Relaxed structures from a DFT study of Pt(PF3)3 adsorbed on Si-terminated PtSi(011) (axes b < a < c)

They can include metastable forms and reference structures, such as a clean host or a free molecule. Learned potentials proposed many of the starting structures, and made any amorphous part.

A slab (F9P3Pt49Si48), relaxed in rev-vdW-DF2 with the first 48 atoms held:
109
Lattice="13.2958 0 0 -5.9615 11.8844 0 0 0 25" pbc="T T F"
Si 6.135 1.099 6
Si 12.101 1.52 6
Si 1.321 4.07 6
Si 7.286 4.491 6
Si -3.494 7.041 6
Si 2.472 7.462 6
Si 4.988 10.012 6
Si -2.342 10.433 6
Pt 3.877 0.831 6.859
Pt 8.06 2.352 6.859
Pt -0.938 3.802 6.859
Pt 3.245 5.323 6.859
Pt 7.544 6.773 6.859
Pt -1.569 8.294 6.859
Pt 2.729 9.744 6.859
Pt 6.912 11.265 6.859
Pt 10.164 0.376 7.21
Pt 1.167 1.826 7.21
Pt 5.35 3.347 7.21
Pt 9.648 4.797 7.21
Pt 0.535 6.318 7.21
Pt 4.834 7.768 7.21
Pt -4.279 9.289 7.21
Pt 0.019 10.739 7.21
Si 7.906 0.108 8.069
Si 10.422 2.658 8.069
Si 3.091 3.079 8.069
Si 5.607 5.629 8.069
Si -1.723 6.051 8.069
Si 0.793 8.601 8.069
Si 6.758 9.022 8.069
Si -4.021 11.572 8.069
Si 4.608 0.151 9.099
Si 7.124 2.701 9.099
Si -0.206 3.122 9.099
Si 2.31 5.672 9.099
Si 8.275 6.093 9.099
Si -2.505 8.643 9.099
Si 3.461 9.065 9.099
Si 5.977 11.615 9.099
Pt 0.567 0.984 9.958
Pt 4.866 2.433 9.958
Pt 9.049 3.955 9.958
Pt 0.051 5.405 9.958
Pt 4.234 6.926 9.958
Pt 8.533 8.376 9.958
Pt -0.58 9.897 9.958
Pt 3.719 11.347 9.958
Pt 11.159 1.958 10.243
Pt -2.674 6.424 10.244
Pt 6.949 0.469 10.26
Pt 2.141 3.444 10.262
Pt 6.357 4.939 10.262
Pt 1.544 7.906 10.285
Pt 5.805 9.388 10.266
Pt -3.268 10.882 10.265
Si 2.852 1.299 11.116
Si 8.919 1.649 11.138
Si -1.949 4.257 11.093
Si 4.13 4.611 11.123
Si 6.505 7.245 11.116
Si -0.691 7.594 11.12
Si 1.697 10.215 11.132
Si 7.799 10.551 11.12
Si -0.424 1.21 12.284
Si 5.562 1.654 12.302
Si 8.023 4.2 12.281
Si 0.745 4.612 12.285
Si 3.215 7.17 12.297
Si 9.188 7.615 12.276
Si -1.562 10.147 12.284
Si 4.377 10.552 12.292
Pt 10.005 5.421 12.947
Pt 10.538 0.98 13.012
Pt 1.559 2.415 13.034
Pt 5.204 8.371 13.046
Pt 5.72 3.961 13.06
Pt 0.894 6.898 13.113
Pt -3.889 9.903 13.053
Pt 0.412 11.362 13.062
Pt 3.594 0.429 13.195
Pt -1.21 3.391 13.206
Pt 3.03 4.875 13.205
Pt 7.237 6.383 13.195
Pt -1.786 7.864 13.214
Pt 2.418 9.334 13.217
Pt 6.687 10.804 13.195
Pt 7.859 1.937 13.269
Si 1.307 0.16 14.149
Si 9.84 3.205 14.118
Si -1.071 5.675 14.083
Si 3.829 2.714 14.165
Si 4.961 6.13 14.177
Si 7.484 8.669 14.172
Si 0.142 9.101 14.178
Si 2.677 11.64 14.173
Pt -1.666 4.197 16.067
F 11.987 0.85 16.376
F 1.684 4.448 16.4
F 8.456 5.199 16.645
F -3.347 7.067 16.572
P 9.973 5.529 16.894
P 11.348 2.141 16.995
P 0.289 4.853 16.995
F 9.885 1.608 17.214
F 0.535 6.397 17.166
F 11.886 1.974 18.466
F 0.537 4.405 18.485
F 9.928 5.625 18.468

A slab (F9P3Pt49Si48), relaxed in rev-vdW-DF2 with the first 48 atoms held:
109
Lattice="13.2958 0 0 -5.9615 11.8844 0 0 0 25" pbc="T T F"
Si 6.135 1.099 6
Si 12.101 1.52 6
Si 1.321 4.07 6
Si 7.286 4.491 6
Si -3.494 7.041 6
Si 2.472 7.462 6
Si 4.988 10.012 6
Si -2.342 10.433 6
Pt 3.877 0.831 6.859
Pt 8.06 2.352 6.859
Pt -0.938 3.802 6.859
Pt 3.245 5.323 6.859
Pt 7.544 6.773 6.859
Pt -1.569 8.294 6.859
Pt 2.729 9.744 6.859
Pt 6.912 11.265 6.859
Pt 10.164 0.376 7.21
Pt 1.167 1.826 7.21
Pt 5.35 3.347 7.21
Pt 9.648 4.797 7.21
Pt 0.535 6.318 7.21
Pt 4.834 7.768 7.21
Pt -4.279 9.289 7.21
Pt 0.019 10.739 7.21
Si 7.906 0.108 8.069
Si 10.422 2.658 8.069
Si 3.091 3.079 8.069
Si 5.607 5.629 8.069
Si -1.723 6.051 8.069
Si 0.793 8.601 8.069
Si 6.758 9.022 8.069
Si -4.021 11.572 8.069
Si 4.608 0.151 9.099
Si 7.124 2.701 9.099
Si -0.206 3.122 9.099
Si 2.31 5.672 9.099
Si 8.275 6.093 9.099
Si -2.505 8.643 9.099
Si 3.461 9.065 9.099
Si 5.977 11.615 9.099
Pt 0.567 0.984 9.958
Pt 4.866 2.433 9.958
Pt 9.049 3.955 9.958
Pt 0.051 5.405 9.958
Pt 4.234 6.926 9.958
Pt 8.533 8.376 9.958
Pt -0.58 9.897 9.958
Pt 3.719 11.347 9.958
Pt 6.951 0.473 10.264
Pt 11.174 1.968 10.264
Pt 2.135 3.442 10.26
Pt 6.355 4.936 10.252
Pt -2.677 6.415 10.264
Pt 1.548 7.911 10.265
Pt 5.815 9.383 10.258
Pt -3.268 10.884 10.267
Si 2.845 1.303 11.123
Si 8.941 1.642 11.114
Si -1.968 4.272 11.116
Si 4.12 4.618 11.124
Si -0.685 7.583 11.114
Si 1.695 10.216 11.118
Si 7.79 10.565 11.119
Si 6.531 7.224 11.152
Si -0.423 1.223 12.282
Si 5.528 1.647 12.288
Si 8.028 4.209 12.303
Si 0.726 4.617 12.288
Si 3.223 7.173 12.285
Si 9.195 7.579 12.293
Si -1.59 10.139 12.285
Si 4.387 10.557 12.278
Pt 10.549 0.972 13.04
Pt 5.709 3.963 13.027
Pt 10.03 5.389 13.035
Pt 0.897 6.93 13.045
Pt 5.208 8.375 12.99
Pt -3.92 9.891 13.046
Pt 0.387 11.342 13.048
Pt 1.549 2.434 13.052
Pt 3.573 0.427 13.204
Pt 7.828 1.892 13.189
Pt -1.23 3.394 13.193
Pt 3.016 4.887 13.209
Pt -1.799 7.844 13.191
Pt 2.421 9.346 13.194
Pt 6.696 10.828 13.223
Pt 7.257 6.383 13.299
Si 9.782 3.115 14.115
Si 7.46 8.692 14.145
Si 1.293 0.18 14.162
Si 3.814 2.726 14.159
Si -0.994 5.688 14.155
Si 4.952 6.146 14.183
Si 0.141 9.088 14.166
Si 2.665 11.632 14.162
Pt 7.601 7.394 16.174
F 6.867 4.066 16.36
F 4.67 9.086 16.428
F -3.162 9.589 16.463
P 7.705 5.262 16.946
F -2.418 7.351 16.872
P -3.743 8.206 16.942
F 9.115 4.561 17.024
P 5.784 8.267 17.184
F 4.847 7.307 18.013
F 6.084 9.322 18.319
F 7.286 5.077 18.457
F -3.723 8.491 18.495

A slab (F9P3Pt49Si48), relaxed in rev-vdW-DF2 with the first 48 atoms held:
109
Lattice="13.2958 0 0 -5.9615 11.8844 0 0 0 25" pbc="T T F"
Si 6.135 1.099 6
Si 12.101 1.52 6
Si 1.321 4.07 6
Si 7.286 4.491 6
Si -3.494 7.041 6
Si 2.472 7.462 6
Si 4.988 10.012 6
Si -2.342 10.433 6
Pt 3.877 0.831 6.859
Pt 8.06 2.352 6.859
Pt -0.938 3.802 6.859
Pt 3.245 5.323 6.859
Pt 7.544 6.773 6.859
Pt -1.569 8.294 6.859
Pt 2.729 9.744 6.859
Pt 6.912 11.265 6.859
Pt 10.164 0.376 7.21
Pt 1.167 1.826 7.21
Pt 5.35 3.347 7.21
Pt 9.648 4.797 7.21
Pt 0.535 6.318 7.21
Pt 4.834 7.768 7.21
Pt -4.279 9.289 7.21
Pt 0.019 10.739 7.21
Si 7.906 0.108 8.069
Si 10.422 2.658 8.069
Si 3.091 3.079 8.069
Si 5.607 5.629 8.069
Si -1.723 6.051 8.069
Si 0.793 8.601 8.069
Si 6.758 9.022 8.069
Si -4.021 11.572 8.069
Si 4.608 0.151 9.099
Si 7.124 2.701 9.099
Si -0.206 3.122 9.099
Si 2.31 5.672 9.099
Si 8.275 6.093 9.099
Si -2.505 8.643 9.099
Si 3.461 9.065 9.099
Si 5.977 11.615 9.099
Pt 0.567 0.984 9.958
Pt 4.866 2.433 9.958
Pt 9.049 3.955 9.958
Pt 0.051 5.405 9.958
Pt 4.234 6.926 9.958
Pt 8.533 8.376 9.958
Pt -0.58 9.897 9.958
Pt 3.719 11.347 9.958
Pt 6.951 0.473 10.262
Pt 11.175 1.969 10.264
Pt 2.148 3.442 10.255
Pt 6.361 4.941 10.271
Pt -2.677 6.416 10.264
Pt 1.545 7.911 10.264
Pt 5.802 9.382 10.259
Pt -3.274 10.878 10.253
Si 2.864 1.283 11.145
Si 8.942 1.641 11.114
Si -1.973 4.275 11.116
Si 4.123 4.623 11.119
Si 6.512 7.245 11.126
Si -0.687 7.584 11.116
Si 1.699 10.214 11.116
Si 7.786 10.559 11.125
Si -0.447 1.232 12.278
Si 5.532 1.636 12.293
Si 8.039 4.198 12.287
Si 0.718 4.622 12.277
Si 3.247 7.166 12.283
Si 9.197 7.589 12.289
Si -1.594 10.149 12.304
Si 4.399 10.559 12.288
Pt 10.529 0.989 13.043
Pt 1.538 2.439 12.982
Pt 10.018 5.401 13.048
Pt 0.923 6.919 13.042
Pt -3.914 9.901 13.03
Pt 0.404 11.333 13.037
Pt 5.71 3.946 13.059
Pt 5.219 8.376 13.056
Pt 7.834 1.902 13.192
Pt -1.246 3.406 13.192
Pt 3.029 4.886 13.223
Pt 7.241 6.368 13.207
Pt -1.795 7.835 13.191
Pt 2.442 9.337 13.191
Pt 6.687 10.831 13.213
Pt 3.585 0.438 13.291
Si 3.798 2.743 14.131
Si 0.16 9.065 14.123
Si 1.284 0.213 14.158
Si 9.774 3.148 14.165
Si -1 5.691 14.164
Si 4.961 6.121 14.168
Si 7.485 8.669 14.165
Si 2.68 11.63 14.151
Pt 3.768 1.435 16.173
F 0.781 3.028 16.436
F 6.697 3.093 16.4
F -2.046 9.921 16.365
P 5.838 1.888 16.938
F 6.959 0.775 16.954
P -2.574 11.247 17.024
P 2.166 2.702 17.113
F -4.062 10.805 17.288
F 2.571 4.173 17.503
F 1.619 2.226 18.514
F 5.893 2.255 18.474
F -2.005 10.996 18.476

A slab (F9P3Pt49Si48), relaxed in rev-vdW-DF2 with the first 48 atoms held:
109
Lattice="13.2958 0 0 -5.9615 11.8844 0 0 0 25" pbc="T T F"
Si 6.135 1.099 6
Si 12.101 1.52 6
Si 1.321 4.07 6
Si 7.286 4.491 6
Si -3.494 7.041 6
Si 2.472 7.462 6
Si 4.988 10.012 6
Si -2.342 10.433 6
Pt 3.877 0.831 6.859
Pt 8.06 2.352 6.859
Pt -0.938 3.802 6.859
Pt 3.245 5.323 6.859
Pt 7.544 6.773 6.859
Pt -1.569 8.294 6.859
Pt 2.729 9.744 6.859
Pt 6.912 11.265 6.859
Pt 10.164 0.376 7.21
Pt 1.167 1.826 7.21
Pt 5.35 3.347 7.21
Pt 9.648 4.797 7.21
Pt 0.535 6.318 7.21
Pt 4.834 7.768 7.21
Pt -4.279 9.289 7.21
Pt 0.019 10.739 7.21
Si 7.906 0.108 8.069
Si 10.422 2.658 8.069
Si 3.091 3.079 8.069
Si 5.607 5.629 8.069
Si -1.723 6.051 8.069
Si 0.793 8.601 8.069
Si 6.758 9.022 8.069
Si -4.021 11.572 8.069
Si 4.608 0.151 9.099
Si 7.124 2.701 9.099
Si -0.206 3.122 9.099
Si 2.31 5.672 9.099
Si 8.275 6.093 9.099
Si -2.505 8.643 9.099
Si 3.461 9.065 9.099
Si 5.977 11.615 9.099
Pt 0.567 0.984 9.958
Pt 4.866 2.433 9.958
Pt 9.049 3.955 9.958
Pt 0.051 5.405 9.958
Pt 4.234 6.926 9.958
Pt 8.533 8.376 9.958
Pt -0.58 9.897 9.958
Pt 3.719 11.347 9.958
Pt 6.95 0.465 10.252
Pt 11.17 1.978 10.255
Pt 2.138 3.442 10.265
Pt 6.361 4.94 10.261
Pt -2.677 6.415 10.272
Pt 1.544 7.907 10.259
Pt 5.804 9.385 10.264
Pt -3.267 10.882 10.264
Si 2.846 1.302 11.115
Si 8.918 1.65 11.143
Si -1.957 4.273 11.12
Si 4.127 4.613 11.116
Si 6.513 7.243 11.114
Si -0.685 7.583 11.127
Si 1.707 10.208 11.125
Si 7.799 10.552 11.116
Si -0.432 1.229 12.277
Si 5.545 1.64 12.303
Si 8.037 4.193 12.293
Si 0.708 4.63 12.283
Si 3.224 7.181 12.288
Si 9.203 7.582 12.287
Si -1.581 10.137 12.289
Si 4.396 10.552 12.278
Pt 10.545 0.983 12.98
Pt 1.53 2.442 13.043
Pt 5.708 3.957 13.037
Pt 5.218 8.369 13.043
Pt -3.905 9.89 13.047
Pt 0.403 11.339 13.03
Pt 10.021 5.387 13.061
Pt 0.906 6.935 13.057
Pt 3.567 0.422 13.19
Pt -1.232 3.413 13.223
Pt 3.01 4.884 13.191
Pt 7.243 6.369 13.192
Pt -1.795 7.841 13.208
Pt 2.442 9.349 13.214
Pt 6.697 10.812 13.191
Pt 7.838 1.914 13.289
Si 3.79 2.722 14.123
Si 9.803 3.136 14.133
Si 1.295 0.172 14.163
Si -0.994 5.693 14.169
Si 4.953 6.125 14.151
Si 7.487 8.662 14.165
Si 0.152 9.092 14.164
Si 2.71 11.644 14.16
Pt 8.638 2.506 16.168
F 5.537 1.104 16.35
F 11.489 0.676 16.401
F 8.76 5.875 16.392
P 8.097 4.555 16.937
P 6.956 1.232 17.014
F 6.591 5.03 16.969
P 10.48 1.643 17.127
F 1.271 11.589 17.279
F 11.53 2.68 17.677
F 10.268 0.798 18.442
F 6.472 1.627 18.464
F 8.415 4.774 18.469
